Relaxed surfaces of RhAl3O6 (R3)

Miller indices refer to the conventional cell with roughly a = 4.8 Å, c = 13.2 Å. A slab's termination, or an adsorbate's site, needn't be the most stable one. Unless it was free, the lattice is the bulk crystal's, which may come from another functional.

A (0001) slab (9 Al, 18 O and 3 Rh atoms), relaxed in r2SCAN+rVV10 with the first 10 atoms held:
30
Lattice="4.8592 0 0 -2.4296 4.2082 0 0 0 27.0399" pbc="T T F"
Al 0 2.805 11.567
O 3.308 0.03 12.391
O 0.802 1.328 12.391
O 3.179 2.85 12.391
Al 2.43 1.403 13.317
Rh 0 0 13.709
O 1.8 0.112 14.66
O 3.862 1.503 14.66
O 1.627 2.594 14.66
Al 0 2.805 15.473
Al 0 0 7.962
O 0.823 1.486 7.999
O -1.554 2.753 7.999
O 0.731 4.178 7.999
Al 0 2.805 8.946
Rh 2.43 1.403 9.212
O -0.636 1.489 10.244
O 1.458 2.912 10.244
O -0.822 4.015 10.244
Al 0 0 11.136
Al 2.43 1.403 15.972
O 0.771 1.405 16.792
O -1.598 2.838 16.792
O 0.827 4.173 16.792
Al 0 0 17.906
Rh 0 2.805 18.038
O 1.481 0.008 19.069
O 4.112 1.279 19.069
O 1.696 2.922 19.069
Al 2.43 1.403 19.208

A (01-12) slab (9 Al, 18 O and 3 Rh atoms), relaxed in r2SCAN+rVV10 with the first 10 atoms held:
30
Lattice="4.8592 0 0 0 5.2158 0 0 0 23.7001" pbc="T T F"
O 3.231 1.195 10.718
O 4.056 3.789 10.871
Al 2.43 4.588 11.13
Al 0 2.017 11.153
O 0.878 0.497 11.812
O 1.433 3.202 11.791
Rh 2.43 1.592 12.546
Al 0 4.248 12.577
O 4.229 2.454 12.963
O 3.179 4.966 12.983
O 0.821 3.305 7.189
O 1.624 0.727 7.307
Al 0.157 1.629 7.683
Al 2.27 4.279 7.7
O 3.874 0.22 8.114
O 3.332 2.756 8.145
Al 2.468 1.275 8.985
Rh 4.851 3.834 8.964
O 0.768 1.998 9.447
O 1.804 4.691 9.444
O 1.598 1.511 14.335
O 0.79 4.16 14.297
Al 4.845 2.335 14.722
Al 2.472 4.944 14.752
O 3.861 0.964 15.379
O 3.331 3.423 15.388
Al 2.326 1.954 15.971
Rh 0.081 4.565 16.095
O 0.81 2.75 16.439
O 1.826 0.237 16.453

A (2-1-13) slab (15 Al, 30 O and 5 Rh atoms), relaxed in r2SCAN+rVV10 with the first 16 atoms held:
50
Lattice="5.2158 0 0 2.2635 8.1063 0 0 0 24.7834" pbc="T T F"
O 5.024 5.956 10.446
O 4.277 3.144 10.514
Rh 0.903 2.661 11.234
Al 6.544 5.455 11.423
O 3.1 4.856 12.028
O 4.029 7.833 12.198
Al 3.559 0.463 12.27
O 2.513 2.095 12.349
Al 3.899 3.28 12.507
O 5.722 4.182 12.527
O 5.024 1.587 12.573
O 6.541 6.881 12.64
Rh 3.167 6.398 13.36
Al 1.328 1.086 13.55
O 3.1 0.487 14.155
O 4.029 3.464 14.324
O 6.187 5.427 7.636
Al 4.533 5.856 7.767
O 4.8 0.408 7.978
O 5.521 2.752 8.053
Al 1.251 1.158 8.201
O 2.679 2.249 8.163
O 4.368 7.554 8.19
Al 1.718 3.85 8.294
O 3.395 4.762 8.339
Al 4.201 1.889 9.018
Rh 6.23 7.093 9.074
O 0.914 1.095 9.985
O 1.759 4.111 10.106
Al 3.54 4.811 10.187
O 2.547 6.499 10.242
O 3.473 0.446 10.361
Al 3.962 7.653 10.424
Al 5.78 4.211 14.338
O 4.766 5.826 14.496
Al 6.153 7.019 14.564
O 2.757 7.935 14.623
O 1.314 2.55 14.743
O 2.031 5.32 14.68
Rh 3.161 2.009 15.585
Al 3.472 4.769 15.713
O 6.382 7.178 16.398
Al 2.84 8.061 16.445
O 5.223 4.271 16.468
Al 0.999 2.642 16.616
O 4.815 1.532 16.653
O 2.592 3.568 16.764
O 1.946 1.03 16.9
O 3.543 6.311 16.887
Rh 5.371 5.991 17.381
